Relaxed surfaces of Nb2NiSi2 (C2/m)

Miller indices refer to the conventional cell with roughly a = 9.4 Å, b = 3.7 Å, c = 9.2 Å, beta = 118.0°. A slab's termination, or an adsorbate's site, needn't be the most stable one. Unless it was free, the lattice is the bulk crystal's, which may come from another functional.

A (20-1) slab (8 Nb, 4 Ni and 8 Si atoms), relaxed in r2SCAN:
20
Lattice="3.6854 0 0 1.8427 8.0675 0 0 0 23.6328" pbc="T T F"
Ni 1.843 5.26 7.553
Si 3.685 0.469 7.847
Si 3.685 4.143 8.202
Nb 3.685 6.891 8.537
Nb 1.843 2.181 8.631
Nb 1.843 5.024 10.106
Si 3.685 3.041 10.404
Nb 3.685 0.347 10.501
Si 3.685 6.573 11.103
Ni 1.843 2.353 11.446
Ni 3.685 4.593 12.187
Si 1.843 0.374 12.53
Nb 1.843 6.599 13.132
Si 1.843 3.905 13.229
Nb 3.685 1.923 13.527
Nb 3.685 4.765 15.002
Nb 1.843 0.056 15.095
Si 1.843 2.804 15.431
Si 1.843 6.478 15.786
Ni 3.685 1.687 16.08

A (20-1) slab with O added as an adsorbate (16 Nb, 8 Ni, 1 O and 16 Si atoms), relaxed in r2SCAN with the first 24 atoms held:
41
Lattice="7.3707 0 0 1.8427 8.0675 0 0 0 23.6328" pbc="T T F"
Ni 1.843 5.26 6.303
Ni 5.528 5.26 6.303
Si 3.685 0.469 6.597
Si 7.371 0.469 6.597
Si 3.685 4.143 6.952
Si 7.371 4.143 6.952
Nb 3.685 6.891 7.287
Nb 7.371 6.891 7.287
Nb 1.843 2.181 7.381
Nb 5.528 2.181 7.381
Nb 1.843 5.024 8.856
Nb 5.528 5.024 8.856
Si 3.685 3.041 9.154
Si 7.371 3.041 9.154
Nb 3.685 0.347 9.251
Nb 7.371 0.347 9.251
Si 3.685 6.573 9.853
Si 7.371 6.573 9.853
Ni 1.843 2.353 10.196
Ni 5.528 2.353 10.196
Ni 3.685 4.593 10.937
Ni 7.371 4.593 10.937
Si 1.843 0.374 11.28
Si 5.528 0.374 11.28
Nb 1.841 6.596 11.888
Nb 5.529 6.608 11.881
Si 1.842 3.899 11.953
Si 5.528 3.915 11.977
Nb 3.693 1.936 12.231
Nb 7.365 1.932 12.237
Nb 3.651 4.719 13.756
Nb 7.402 4.744 13.755
Nb 1.861 0.043 13.861
Nb 5.508 0.043 13.862
Si 1.828 2.8 14.16
Si 5.543 2.8 14.156
Si 5.522 6.337 14.523
Si 1.847 6.486 14.568
Ni 7.371 1.686 14.756
Ni 3.686 1.799 14.861
O 5.528 7.945 15.205

A (20-1) slab with O added as an adsorbate (16 Nb, 8 Ni, 1 O and 16 Si atoms), relaxed in r2SCAN with the first 24 atoms held:
41
Lattice="7.3707 0 0 1.8427 8.0675 0 0 0 23.6328" pbc="T T F"
Ni 1.843 5.26 6.303
Ni 5.528 5.26 6.303
Si 3.685 0.469 6.597
Si 7.371 0.469 6.597
Si 3.685 4.143 6.952
Si 7.371 4.143 6.952
Nb 3.685 6.891 7.287
Nb 7.371 6.891 7.287
Nb 1.843 2.181 7.381
Nb 5.528 2.181 7.381
Nb 1.843 5.024 8.856
Nb 5.528 5.024 8.856
Si 3.685 3.041 9.154
Si 7.371 3.041 9.154
Nb 3.685 0.347 9.251
Nb 7.371 0.347 9.251
Si 3.685 6.573 9.853
Si 7.371 6.573 9.853
Ni 1.843 2.353 10.196
Ni 5.528 2.353 10.196
Ni 3.685 4.593 10.937
Ni 7.371 4.593 10.937
Si 1.843 0.374 11.28
Si 5.528 0.374 11.28
Nb 1.844 6.595 11.871
Nb 5.528 6.597 11.905
Si 1.85 3.924 12.001
Si 5.521 3.887 11.956
Nb 3.663 1.931 12.265
Nb 7.39 1.954 12.257
Nb 5.727 0.027 13.81
Nb 1.669 0.081 13.817
Nb 3.855 4.777 13.815
Nb 7.193 4.792 13.801
Si 5.466 2.637 14.123
Si 1.924 2.835 14.201
Si 1.865 6.328 14.595
Si 5.528 6.866 14.635
Ni 3.664 1.314 14.816
Ni 7.407 1.817 14.826
O 5.526 5.288 15.196

A (20-1) slab (16 Nb, 8 Ni and 16 Si atoms), relaxed in HSE06+D4 with the first 24 atoms held:
40
Lattice="7.3707 0 0 1.8427 8.0675 0 0 0 23.6328" pbc="T T F"
Ni 1.843 5.26 6.303
Ni 5.528 5.26 6.303
Si 3.685 0.469 6.597
Si 7.371 0.469 6.597
Si 3.685 4.143 6.952
Si 7.371 4.143 6.952
Nb 3.685 6.891 7.287
Nb 7.371 6.891 7.287
Nb 1.843 2.181 7.381
Nb 5.528 2.181 7.381
Nb 1.843 5.024 8.856
Nb 5.528 5.024 8.856
Si 3.685 3.041 9.154
Si 7.371 3.041 9.154
Nb 3.685 0.347 9.251
Nb 7.371 0.347 9.251
Si 3.685 6.573 9.853
Si 7.371 6.573 9.853
Ni 1.843 2.353 10.196
Ni 5.528 2.353 10.196
Ni 3.685 4.593 10.937
Ni 7.371 4.593 10.937
Si 1.843 0.374 11.28
Si 5.528 0.374 11.28
Si 1.844 3.913 11.93
Si 5.529 3.913 11.93
Nb 1.842 6.61 11.854
Nb 5.527 6.61 11.854
Nb 3.684 1.918 12.252
Nb 7.369 1.918 12.252
Nb 3.688 4.757 13.705
Nb 7.374 4.757 13.705
Nb 1.842 0.05 13.817
Nb 5.528 0.05 13.817
Si 1.841 2.803 14.106
Si 5.526 2.803 14.106
Si 1.842 6.468 14.458
Si 5.527 6.468 14.458
Ni 3.683 1.729 14.795
Ni 7.368 1.729 14.795

A (20-1) slab with O added as an adsorbate (16 Nb, 8 Ni, 1 O and 16 Si atoms), relaxed in HSE06+D4 with the first 24 atoms held:
41
Lattice="7.3707 0 0 1.8427 8.0675 0 0 0 23.6328" pbc="T T F"
Ni 1.843 5.26 6.303
Ni 5.528 5.26 6.303
Si 3.685 0.469 6.597
Si 7.371 0.469 6.597
Si 3.685 4.143 6.952
Si 7.371 4.143 6.952
Nb 3.685 6.891 7.287
Nb 7.371 6.891 7.287
Nb 1.843 2.181 7.381
Nb 5.528 2.181 7.381
Nb 1.843 5.024 8.856
Nb 5.528 5.024 8.856
Si 3.685 3.041 9.154
Si 7.371 3.041 9.154
Nb 3.685 0.347 9.251
Nb 7.371 0.347 9.251
Si 3.685 6.573 9.853
Si 7.371 6.573 9.853
Ni 1.843 2.353 10.196
Ni 5.528 2.353 10.196
Ni 3.685 4.593 10.937
Ni 7.371 4.593 10.937
Si 1.843 0.374 11.28
Si 5.528 0.374 11.28
Nb 5.53 6.62 11.837
Si 1.843 3.908 11.901
Si 5.529 3.928 11.927
Nb 1.839 6.605 11.857
Nb 3.694 1.939 12.189
Nb 7.365 1.93 12.203
Nb 3.651 4.707 13.713
Nb 7.406 4.752 13.7
Nb 1.846 0.042 13.831
Nb 5.526 0.048 13.832
Si 1.827 2.81 14.084
Si 5.544 2.813 14.083
Si 5.521 6.346 14.42
Si 1.85 6.483 14.495
Ni 7.371 1.754 14.71
Ni 3.686 1.822 14.81
O 5.526 7.98 15.081
